Relaxed crystal structures

Nb5S4 (I4/m), relaxed in r2SCAN+rVV10:
{"group": "I4/m", "cell": {"a": 9.634, "c": 3.321}, "sites": [["Nb", "2a", 0, 0, 0], ["Nb", "8h", 0.2979, 0.3746, 0], ["S", "8h", 0.0602, 0.2745, 0]]}

Nb2S3 (P21/m), relaxed in r2SCAN+rVV10:
{"group": "P2_1/m", "cell": {"a": 6.194, "b": 3.352, "c": 8.848, "beta": 102.68}, "sites": [["Nb", "2e", 0.1197, 0.25, 0.1364], ["Nb", "2e", 0.3135, 0.25, 0.5079], ["S", "2e", 0.5224, 0.25, 0.3016], ["S", "2e", 0.7349, 0.25, 0.0143], ["S", "2e", 0.965, 0.25, 0.6564]]}

Nb3S5 (P1), relaxed in r2SCAN+rVV10:
{"group": "P1", "cell": {"a": 7.852, "b": 8.864, "c": 9.182, "alpha": 93.97, "beta": 94.55, "gamma": 113.57}, "sites": [["Nb", "1a", 0, 0, 0], ["Nb", "1a", 0.0328, 0.8973, 0.5026], ["Nb", "1a", 0.1437, 0.3093, 0.6025], ["Nb", "1a", 0.2353, 0.7061, 0.7022], ["Nb", "1a", 0.3418, 0.1049, 0.8008], ["Nb", "1a", 0.4364, 0.5034, 0.8949], ["Nb", "1a", 0.5458, 0.9088, 0.0018], ["Nb", "1a", 0.5932, 0.3948, 0.5973], ["Nb", "1a", 0.6402, 0.3043, 0.1064], ["Nb", "1a", 0.7415, 0.7073, 0.2001], ["Nb", "1a", 0.841, 0.1037, 0.2996], ["Nb", "1a", 0.9376, 0.5047, 0.4026], ["S", "1a", 0.0054, 0.0544, 0.7328], ["S", "1a", 0.0481, 0.9537, 0.2485], ["S", "1a", 0.1063, 0.4526, 0.8312], ["S", "1a", 0.136, 0.358, 0.3401], ["S", "1a", 0.2092, 0.8541, 0.9338], ["S", "1a", 0.2334, 0.754, 0.4414], ["S", "1a", 0.3049, 0.2543, 0.0314], ["S", "1a", 0.3272, 0.1422, 0.5335], ["S", "1a", 0.4121, 0.6568, 0.1269], ["S", "1a", 0.4332, 0.5689, 0.6334], ["S", "1a", 0.5091, 0.0506, 0.2318], ["S", "1a", 0.5358, 0.9561, 0.7389], ["S", "1a", 0.603, 0.4536, 0.3318], ["S", "1a", 0.6445, 0.3554, 0.8484], ["S", "1a", 0.7041, 0.8521, 0.4272], ["S", "1a", 0.7333, 0.7472, 0.9303], ["S", "1a", 0.8063, 0.2514, 0.5302], ["S", "1a", 0.8403, 0.172, 0.0393], ["S", "1a", 0.9003, 0.6499, 0.6346], ["S", "1a", 0.9372, 0.5571, 0.1427]]}

Nb25S48 (Cm), relaxed in r2SCAN+rVV10:
{"group": "Cm", "cell": {"a": 14.388, "b": 20.051, "c": 11.585, "beta": 122.44}, "sites": [["Nb", "2a", 0, 0, 0], ["Nb", "2a", 0.0004, 0, 0.5019], ["Nb", "2a", 0.2706, 0, 0.6815], ["Nb", "2a", 0.4895, 0, 0.9913], ["Nb", "2a", 0.497, 0, 0.4962], ["Nb", "4b", -0.0021, 0.4161, 0.2465], ["Nb", "4b", 0, 0.0822, 0.2511], ["Nb", "4b", -0.0001, 0.0843, 0.7471], ["Nb", "4b", -0.0002, 0.1665, 0.5033], ["Nb", "4b", -0.0018, 0.2509, 0.7506], ["Nb", "4b", 0.4896, 0.0824, 0.7447], ["Nb", "4b", 0.4976, 0.1659, 0.5005], ["Nb", "4b", 0.4978, 0.1683, 0.9998], ["Nb", "4b", 0.4998, 0.2514, 0.252], ["Nb", "4b", 0.4993, 0.3338, 1.0012], ["S", "2a", 0.1279, 0, 0.2508], ["S", "2a", 0.1317, 0, 0.7551], ["S", "2a", 0.3625, 0, 0.5625], ["S", "2a", 0.3673, 0, 0.0803], ["S", "2a", 0.6187, 0, 0.748], ["S", "2a", 0.6226, 0, 0.2444], ["S", "2a", 0.8715, 0, 0.0809], ["S", "2a", 0.8729, 0, 0.5828], ["S", "4b", 0.1195, 0.4176, 0.9958], ["S", "4b", 0.1269, 0.2504, 1.0024], ["S", "4b", 0.1224, 0.3357, 0.7499], ["S", "4b", 0.1265, 0.2509, 0.503], ["S", "4b", 0.1269, 0.0836, 1.0002], ["S", "4b", 0.1256, 0.4171, 0.4996], ["S", "4b", 0.1273, 0.1657, 0.252], ["S", "4b", 0.1275, 0.1688, 0.7538], ["S", "4b", 0.1265, 0.3328, 0.2508], ["S", "4b", 0.1311, 0.0831, 0.5058], ["S", "4b", 0.3628, 0.0902, 0.833], ["S", "4b", 0.367, 0.1679, 0.5771], ["S", "4b", 0.3713, 0.335, 0.0823], ["S", "4b", 0.3712, 0.333, 0.5818], ["S", "4b", 0.3698, 0.084, 0.3272], ["S", "4b", 0.3708, 0.1691, 0.0831], ["S", "4b", 0.37, 0.252, 0.8316], ["S", "4b", 0.3717, 0.417, 0.8302], ["S", "4b", 0.3713, 0.2508, 0.3321], ["S", "4b", 0.3734, 0.4171, 0.3338]]}

NbS (P63/mmc), relaxed in r2SCAN+rVV10:
{"group": "P6_3/mmc", "cell": {"a": 3.288, "c": 6.618}, "sites": [["Nb", "2a", 0, 0, 0], ["S", "2c", "1/3", "2/3", 0.25]]}

Nb21S8 (I4/m), relaxed in r2SCAN+rVV10:
{"group": "I4/m", "cell": {"a": 16.798, "c": 3.361}, "sites": [["Nb", "2a", 0, 0, 0], ["Nb", "8h", 0.0198, 0.2775, 0], ["Nb", "8h", 0.0816, 0.5497, 0], ["Nb", "8h", 0.185, 0.3838, 0], ["Nb", "8h", 0.1908, 0.8013, 0], ["Nb", "8h", 0.3654, 0.4515, 0], ["S", "8h", 0.0643, 0.1371, 0], ["S", "8h", 0.2131, 0.6356, 0]]}

Nb14S5 (Pnma), relaxed in r2SCAN+rVV10:
{"group": "Pnma", "cell": {"a": 18.533, "b": 3.381, "c": 19.806}, "sites": [["Nb", "4c", 0.0081, 0.25, 0.2265], ["Nb", "4c", 0.1021, 0.25, 0.3645], ["Nb", "4c", 0.1186, 0.25, 0.8333], ["Nb", "4c", 0.1385, 0.25, 0.52], ["Nb", "4c", 0.1705, 0.25, 0.1517], ["Nb", "4c", 0.2009, 0.25, 0.6778], ["Nb", "4c", 0.2553, 0.25, 0.2963], ["Nb", "4c", 0.2812, 0.25, 0.9195], ["Nb", "4c", 0.2986, 0.25, 0.5345], ["Nb", "4c", 0.3597, 0.25, 0.7579], ["Nb", "4c", 0.43, 0.25, 0.1211], ["Nb", "4c", 0.4487, 0.25, 0.6155], ["Nb", "4c", 0.4502, 0.25, 0.4487], ["Nb", "4c", 0.4669, 0.25, 0.9558], ["S", "4c", 0.0967, 0.25, 0.0339], ["S", "4c", 0.2893, 0.25, 0.0799], ["S", "4c", 0.3223, 0.25, 0.4109], ["S", "4c", 0.3788, 0.25, 0.2386], ["S", "4c", 0.4858, 0.25, 0.8223]]}
